Relaxed structures: R-3c Zr3O(0001) on R-3c Al2O3(0001)

3 cells of Zr3O(0001) on 4 of Al2O3(0001), with [10-10] along [1-210]; the film is strained by −2.8% and −2.8% in the plane and +2.3% along its normal. The learned potential PET-MAD placed the film on the substrate, for up to three pairs of terminations. DFT then relaxed up to 6 Å on each side of the interface, with the rest of the substrate held and the rest of the film rigid, and the same atoms of each slab alone.

The interface (64 Al, 111 O and 45 Zr atoms), relaxed in r2SCAN+rVV10:
220
Lattice="9.4981 0 0 -4.7491 8.2256 0 0 0 43.2" pbc="T T F"
Al 0.001 2.742 6.811
Al 4.75 2.742 6.811
Al -2.374 6.855 6.811
Al 2.375 6.855 6.811
O 3.249 0.062 7.003
O 7.998 0.062 7.003
O 0.804 1.268 7.003
O 5.553 1.268 7.003
O 3.071 2.781 7.003
O 7.82 2.781 7.003
O 0.875 4.175 7.003
O 5.624 4.175 7.003
O -1.571 5.381 7.003
O 3.178 5.381 7.003
O 0.697 6.894 7.003
O 5.446 6.894 7.003
Al 2.375 1.37 7.886
Al 7.124 1.37 7.886
Al 0 5.483 7.886
Al 4.749 5.483 7.886
Al 0 0 8.149
Al 4.749 0 8.149
Al -2.374 4.112 8.149
Al 2.375 4.112 8.149
O 1.634 2.649 9.149
O 6.383 2.649 9.149
O -0.74 6.762 9.149
O 4.009 6.762 9.149
O 1.637 0.089 9.15
O 6.386 0.089 9.15
O 3.853 1.371 9.151
O 8.602 1.371 9.151
O -0.737 4.202 9.15
O 4.012 4.202 9.15
O 1.478 5.484 9.151
O 6.227 5.484 9.151
Al 0 2.741 10.025
Al 4.749 2.741 10.025
Al -2.375 6.854 10.025
Al 2.375 6.854 10.025
Al 2.374 1.371 10.482
Al 7.123 1.371 10.482
Al 0 5.484 10.482
Al 4.749 5.484 10.482
O 0.727 1.482 11.327
O 5.476 1.482 11.327
O -1.454 2.742 11.327
O 3.295 2.742 11.327
O 0.727 4.001 11.327
O 5.476 4.001 11.327
O -1.647 5.595 11.327
O 3.102 5.595 11.327
O -3.829 6.855 11.327
O 0.92 6.855 11.327
O -1.647 8.114 11.327
O 3.102 8.114 11.327
Al 0 0 12.165
Al 4.749 0 12.165
Al -2.375 4.113 12.165
Al 2.375 4.113 12.165
Al 0 2.742 12.648
Al 4.749 2.742 12.648
Al -2.375 6.855 12.648
Al 2.374 6.855 12.648
O 1.454 0 13.486
O 6.203 0 13.486
O -0.727 1.26 13.486
O 4.022 1.26 13.486
O 1.647 2.853 13.486
O 6.396 2.853 13.486
O -0.92 4.113 13.486
O 3.829 4.113 13.486
O -3.102 5.372 13.486
O 1.647 5.372 13.486
O -0.727 6.966 13.486
O 4.022 6.966 13.486
Al 2.374 1.371 14.324
Al 7.124 1.371 14.324
Al 0 5.484 14.324
Al 4.749 5.484 14.324
Al 0 0 14.806
Al 4.749 0 14.806
Al -2.375 4.113 14.806
Al 2.375 4.113 14.806
O 3.102 0.111 15.645
O 7.851 0.111 15.645
O 0.92 1.371 15.645
O 5.669 1.371 15.645
O 3.102 2.631 15.645
O 7.851 2.631 15.645
O 0.727 4.224 15.645
O 5.476 4.224 15.645
O -1.454 5.484 15.645
O 3.295 5.484 15.645
O 0.727 6.743 15.645
O 5.476 6.743 15.645
Al 0 2.742 16.483
Al 4.749 2.742 16.483
Al -2.375 6.855 16.483
Al 2.374 6.855 16.483
Al 2.374 1.371 16.965
Al 7.124 1.371 16.965
Al 0 5.484 16.965
Al 4.749 5.484 16.965
O -0.727 1.482 17.803
O 4.022 1.482 17.803
O 1.454 2.742 17.803
O 6.203 2.742 17.803
O -0.727 4.001 17.803
O 4.022 4.001 17.803
O -3.102 5.595 17.803
O 1.647 5.595 17.803
O -0.92 6.855 17.803
O 3.829 6.855 17.803
O -3.102 8.114 17.803
O 1.647 8.114 17.803
Al 4.746 0.003 18.642
Al -2.377 4.116 18.623
Al 2.378 4.11 18.646
Al -4.748 8.223 18.633
Al 0.006 2.735 19.114
Al 4.735 2.747 19.138
Al 2.384 6.846 19.124
Al -2.386 6.863 19.131
O 8.042 0.001 19.945
O 5.497 1.264 19.936
O 7.845 2.853 19.948
O 0.744 1.274 19.974
O 3.092 2.851 19.991
O 0.904 4.114 19.971
O 5.629 4.119 20.026
O -1.653 5.382 19.962
O 3.114 5.384 20.014
O 5.472 6.929 19.987
O 0.738 6.96 19.971
O -1.459 8.215 19.977
Al 7.113 1.362 20.818
Al -0.006 5.506 20.846
Al 2.396 1.349 20.978
Al 4.736 5.493 21.026
Al 2.36 4.106 21.248
Al 7.113 4.12 21.215
Al -4.74 8.224 21.212
Al 4.758 0.002 21.266
O 1.572 0.082 22.097
O 6.382 0.139 22.109
O 3.906 1.348 22.057
O 8.579 1.357 22.053
O 6.423 2.679 22.114
O -0.763 4.235 22.076
O 1.469 5.461 22.12
O -0.701 6.764 22.14
O 1.68 2.678 22.188
O 6.27 5.369 22.241
O 4.061 6.85 22.171
O 3.881 4.24 22.269
Al -0.004 2.743 22.632
Al -2.396 6.878 22.744
Al 4.714 2.728 22.755
Al 2.392 6.89 22.769
Zr 7.274 1.584 23.905
Zr 0.061 5.281 23.954
Zr 3.369 4.656 24.688
Zr 6.293 4.84 24.738
Zr 1.619 2.165 24.829
Zr 4.69 7.395 24.881
Zr 4.764 1.921 25.436
Zr -1.609 7.434 25.415
Zr 1.61 7.352 25.43
O 4.776 5.579 26.286
O 0.265 2.819 26.353
O 4.798 0.085 26.607
Zr -1.484 3.678 27.385
Zr 0.145 1.033 27.56
Zr 1.636 3.831 27.605
Zr 4.849 3.808 27.637
Zr -3.177 6.492 27.642
Zr 3.262 6.442 27.664
Zr 3.231 0.987 27.836
Zr 6.458 1.038 27.76
Zr 0.053 6.473 27.816
O 1.607 0.088 29.02
O 6.457 2.899 28.973
O 1.673 5.567 29.026
Zr 1.686 1.911 30.345
Zr 7.955 1.911 30.342
Zr 4.82 1.967 30.337
Zr 0.071 4.709 30.337
Zr 3.206 4.653 30.342
Zr 6.435 4.653 30.345
Zr -1.543 7.395 30.342
Zr 1.686 7.395 30.345
Zr 4.82 7.451 30.337
O 7.987 0.105 31.668
O 3.238 2.847 31.668
O -1.511 5.589 31.668
Zr 0.039 1.04 32.974
Zr 3.271 1.035 32.973
Zr 6.4 0.976 32.972
Zr 1.651 3.718 32.972
Zr -1.478 3.777 32.973
Zr 4.788 3.782 32.974
Zr -3.098 6.46 32.972
Zr 0.039 6.524 32.974
Zr 3.271 6.518 32.973
O 4.824 0.105 34.257
O 0.075 2.847 34.257
O 4.824 5.589 34.257
Zr 1.631 1.887 35.577
Zr 4.866 1.938 35.57
Zr 7.959 1.972 35.565
Zr 6.38 4.629 35.577
Zr 0.117 4.68 35.57
Zr 3.21 4.714 35.565
Zr 1.631 7.371 35.577
Zr 4.866 7.422 35.57
Zr -1.539 7.456 35.565
O 1.653 0.103 36.613
O 6.402 2.845 36.613
O 1.653 5.586 36.613

The strained slab of R-3c Zr3O(0001) alone (15 O and 45 Zr atoms), relaxed in r2SCAN+rVV10:
60
Lattice="9.4981 0 0 -4.7491 8.2256 0 0 0 25.6" pbc="T T F"
Zr 4.641 1.921 7.019
Zr 7.846 1.953 7.035
Zr -0.108 4.663 7.019
Zr 3.097 4.695 7.035
Zr -1.652 7.437 7.035
Zr 4.641 7.405 7.019
Zr 1.467 1.963 7.051
Zr 6.216 4.705 7.051
Zr 1.468 7.447 7.051
O 4.644 0.123 8.352
O -0.105 2.865 8.352
O 4.644 5.606 8.352
Zr -0.077 1.044 9.623
Zr 3.056 1.007 9.615
Zr 6.193 1.075 9.619
Zr -1.693 3.749 9.615
Zr 1.444 3.817 9.619
Zr 4.672 3.786 9.623
Zr -0.077 6.528 9.623
Zr 3.056 6.491 9.615
Zr -3.306 6.559 9.619
O 1.479 0.136 10.952
O 6.228 2.878 10.952
O 1.479 5.62 10.952
Zr 1.503 1.941 12.295
Zr 7.772 1.941 12.292
Zr 4.637 1.996 12.288
Zr -0.112 4.738 12.288
Zr 3.023 4.682 12.292
Zr 6.252 4.683 12.295
Zr -1.726 7.424 12.292
Zr 1.503 7.425 12.295
Zr 4.637 7.48 12.288
O 7.804 0.135 13.618
O 3.055 2.877 13.618
O -1.694 5.619 13.618
Zr 6.217 1.006 14.922
Zr -0.144 1.069 14.925
Zr 3.088 1.064 14.923
Zr 1.468 3.748 14.922
Zr -1.662 3.806 14.923
Zr 4.605 3.811 14.925
Zr -3.281 6.489 14.922
Zr 3.088 6.548 14.923
Zr -0.144 6.553 14.925
O 4.641 0.135 16.207
O -0.108 2.877 16.207
O 4.641 5.619 16.207
Zr 1.448 1.917 17.528
Zr 4.683 1.967 17.52
Zr 7.776 2.002 17.515
Zr -0.067 4.709 17.52
Zr 3.027 4.744 17.515
Zr 6.197 4.659 17.528
Zr 1.448 7.4 17.528
Zr -1.723 7.486 17.515
Zr 4.683 7.451 17.52
O 1.47 0.132 18.563
O 6.219 2.874 18.563
O 1.47 5.616 18.563

The interface (64 Al, 111 O and 45 Zr atoms), relaxed in r2SCAN+rVV10:
220
Lattice="9.4981 0 0 -4.7491 8.2256 0 0 0 43.2" pbc="T T F"
Al 0.001 2.742 7.042
Al 4.75 2.742 7.042
Al -2.374 6.855 7.042
Al 2.375 6.855 7.042
O 3.249 0.062 7.234
O 7.998 0.062 7.234
O 0.804 1.268 7.234
O 5.553 1.268 7.234
O 3.071 2.781 7.234
O 7.82 2.781 7.234
O 0.875 4.175 7.234
O 5.624 4.175 7.234
O -1.571 5.381 7.234
O 3.178 5.381 7.234
O 0.697 6.894 7.234
O 5.446 6.894 7.234
Al 2.375 1.37 8.117
Al 7.124 1.37 8.117
Al 0 5.483 8.117
Al 4.749 5.483 8.117
Al 0 0 8.38
Al 4.749 0 8.38
Al -2.374 4.112 8.38
Al 2.375 4.112 8.38
O 1.637 0.089 9.381
O 6.386 0.089 9.381
O 3.853 1.371 9.382
O 8.602 1.371 9.382
O 1.634 2.649 9.38
O 6.383 2.649 9.38
O -0.737 4.202 9.381
O 4.012 4.202 9.381
O 1.478 5.484 9.382
O 6.227 5.484 9.382
O -0.74 6.762 9.38
O 4.009 6.762 9.38
Al 0 2.741 10.256
Al 4.749 2.741 10.256
Al -2.375 6.854 10.256
Al 2.375 6.854 10.256
Al 2.374 1.371 10.713
Al 7.123 1.371 10.713
Al 0 5.484 10.713
Al 4.749 5.484 10.713
O 0.727 1.482 11.558
O 5.476 1.482 11.558
O -1.454 2.742 11.558
O 3.295 2.742 11.558
O 0.727 4.001 11.558
O 5.476 4.001 11.558
O -1.647 5.595 11.558
O 3.102 5.595 11.558
O -3.829 6.855 11.558
O 0.92 6.855 11.558
O -1.647 8.114 11.558
O 3.102 8.114 11.558
Al 0 0 12.396
Al 4.749 0 12.396
Al -2.375 4.113 12.396
Al 2.375 4.113 12.396
Al 0 2.742 12.879
Al 4.749 2.742 12.879
Al -2.375 6.855 12.879
Al 2.374 6.855 12.879
O 1.454 0 13.717
O 6.203 0 13.717
O -0.727 1.26 13.717
O 4.022 1.26 13.717
O 1.647 2.853 13.717
O 6.396 2.853 13.717
O -0.92 4.113 13.717
O 3.829 4.113 13.717
O -3.102 5.372 13.717
O 1.647 5.372 13.717
O -0.727 6.966 13.717
O 4.022 6.966 13.717
Al 2.374 1.371 14.555
Al 7.124 1.371 14.555
Al 0 5.484 14.555
Al 4.749 5.484 14.555
Al 0 0 15.038
Al 4.749 0 15.038
Al -2.375 4.113 15.038
Al 2.375 4.113 15.038
O 3.102 0.111 15.876
O 7.851 0.111 15.876
O 0.92 1.371 15.876
O 5.669 1.371 15.876
O 3.102 2.631 15.876
O 7.851 2.631 15.876
O 0.727 4.224 15.876
O 5.476 4.224 15.876
O -1.454 5.484 15.876
O 3.295 5.484 15.876
O 0.727 6.743 15.876
O 5.476 6.743 15.876
Al 0 2.742 16.714
Al 4.749 2.742 16.714
Al -2.375 6.855 16.714
Al 2.374 6.855 16.714
Al 2.374 1.371 17.196
Al 7.124 1.371 17.196
Al 0 5.484 17.196
Al 4.749 5.484 17.196
O -0.727 1.482 18.034
O 4.022 1.482 18.034
O 1.454 2.742 18.034
O 6.203 2.742 18.034
O -0.727 4.001 18.034
O 4.022 4.001 18.034
O -3.102 5.595 18.034
O 1.647 5.595 18.034
O -0.92 6.855 18.034
O 3.829 6.855 18.034
O -3.102 8.114 18.034
O 1.647 8.114 18.034
Al 0 0.009 18.867
Al 4.748 0.001 18.873
Al 2.374 4.106 18.862
Al 7.125 4.109 18.868
Al -2.37 6.861 19.343
Al -0.001 2.74 19.359
Al 4.757 2.725 19.354
Al 2.362 6.864 19.36
O 3.288 0.002 20.213
O 8.049 0 20.212
O 0.746 1.267 20.18
O 5.485 1.252 20.194
O 3.133 2.837 20.208
O 7.846 2.837 20.188
O 0.91 4.128 20.22
O 5.654 4.13 20.174
O -1.665 5.409 20.248
O 3.101 5.382 20.22
O 0.716 6.91 20.214
O 5.474 6.939 20.184
Al 4.753 5.479 21.044
Al 2.385 1.353 21.186
Al 7.134 1.376 21.214
Al -0.018 5.471 21.217
Al -0.01 0.024 21.462
Al 2.385 4.097 21.46
Al 7.105 4.076 21.469
Al 0.032 8.213 21.456
O 6.388 0.042 22.248
O 1.565 0.076 22.289
O 1.736 2.667 22.291
O 6.371 2.684 22.294
O -0.823 4.209 22.328
O 8.676 1.361 22.386
O 3.993 4.182 22.373
O 6.171 5.404 22.405
O 4.064 6.737 22.368
O -0.687 6.832 22.435
O 3.889 1.228 22.464
O 1.507 5.381 22.491
Al -2.392 6.85 22.716
Al 0.086 2.8 22.767
Al 2.371 6.87 22.897
Al 4.782 2.632 22.981
Zr 4.585 5.319 24.108
O 0.624 3.359 24.442
O 5.687 1.156 24.543
O -2.62 6.955 24.504
Zr 3.994 0.113 24.996
Zr 1.116 5.353 25.046
Zr 2.438 2.596 25.506
Zr 2.302 8.183 25.555
Zr 5.625 2.81 25.741
Zr -3.899 8.219 25.676
Zr -0.712 2.706 25.834
Zr -2.11 5.474 25.891
O 2.264 6.335 26.745
O 2.541 0.791 26.833
O 7.202 3.629 27.063
Zr 2.526 4.502 27.961
Zr 3.974 7.203 28.024
Zr 4.043 1.73 28.149
Zr 0.8 7.122 28.123
Zr 0.9 1.702 28.209
Zr 7.217 1.744 28.243
Zr -2.227 7.28 28.199
Zr -0.681 4.445 28.343
Zr 5.605 4.505 28.297
O 8.79 0.749 29.496
O 3.983 3.561 29.488
O -0.715 6.309 29.553
Zr -0.694 2.616 30.86
Zr 5.575 2.615 30.857
Zr 2.44 2.671 30.852
Zr -2.309 5.413 30.852
Zr 0.826 5.357 30.857
Zr 4.055 5.358 30.86
Zr -3.923 8.099 30.857
Zr -0.694 8.099 30.86
Zr 2.44 8.155 30.852
O 5.608 0.805 32.18
O 0.859 3.547 32.18
O 5.608 6.289 32.18
Zr 0.894 1.735 33.488
Zr 4.018 1.678 33.484
Zr 7.159 1.743 33.488
Zr -0.731 4.42 33.484
Zr 2.41 4.485 33.488
Zr 5.643 4.476 33.488
Zr -2.339 7.226 33.488
Zr 0.894 7.218 33.488
Zr 4.018 7.162 33.484
O 2.443 0.806 34.757
O 7.192 3.548 34.757
O 2.443 6.29 34.757
Zr -0.748 2.644 36.112
Zr 2.444 2.616 36.105
Zr 5.622 2.639 36.103
Zr -2.305 5.358 36.105
Zr 0.872 5.381 36.103
Zr 4.002 5.386 36.112
Zr -3.877 8.123 36.103
Zr -0.747 8.127 36.112
Zr 2.444 8.1 36.105

The strained slab of R-3c Zr3O(0001) alone (15 O and 45 Zr atoms), relaxed in r2SCAN+rVV10:
60
Lattice="9.4981 0 0 -4.7491 8.2256 0 0 0 25.6" pbc="T T F"
O 5.721 1.009 6.976
O 0.971 3.751 6.976
O 5.721 6.493 6.976
Zr 1.015 0.052 8.031
Zr 4.163 0.138 8.026
Zr 7.24 0.077 8.021
Zr 2.491 2.819 8.021
Zr 5.764 2.794 8.031
Zr -0.586 2.88 8.026
Zr 1.014 5.536 8.032
Zr -2.258 5.561 8.021
Zr 4.163 5.622 8.026
O 2.558 1.001 9.361
O 7.307 3.743 9.361
O 2.558 6.485 9.361
Zr 0.976 1.891 10.639
Zr 4.119 1.931 10.634
Zr 7.336 1.923 10.634
Zr 5.725 4.633 10.639
Zr -0.63 4.673 10.634
Zr 2.586 4.665 10.634
Zr -2.163 7.407 10.634
Zr 0.976 7.375 10.639
Zr 4.12 7.414 10.634
O 8.895 1.002 11.966
O 4.146 3.744 11.966
O -0.603 6.486 11.966
Zr 0.945 0.071 13.306
Zr 4.174 0.071 13.309
Zr 7.308 0.127 13.302
Zr -0.575 2.813 13.309
Zr 5.694 2.813 13.306
Zr 2.559 2.869 13.302
Zr -2.19 5.611 13.302
Zr 0.945 5.555 13.306
Zr 4.174 5.555 13.309
O 5.727 1.002 14.629
O 0.978 3.744 14.629
O 5.727 6.486 14.629
Zr 1.013 1.932 15.937
Zr 4.137 1.875 15.934
Zr 7.279 1.94 15.937
Zr -0.612 4.617 15.934
Zr 2.53 4.682 15.937
Zr 5.762 4.674 15.937
Zr -2.22 7.424 15.937
Zr 1.013 7.416 15.937
Zr 4.137 7.359 15.934
O 2.562 1.003 17.207
O 7.311 3.745 17.207
O 2.562 6.487 17.207
Zr 0.992 0.094 18.552
Zr 4.121 0.099 18.562
Zr 7.312 0.071 18.555
Zr -0.628 2.841 18.562
Zr 2.563 2.813 18.555
Zr 5.741 2.836 18.552
Zr -2.186 5.555 18.555
Zr 0.992 5.578 18.552
Zr 4.121 5.583 18.562
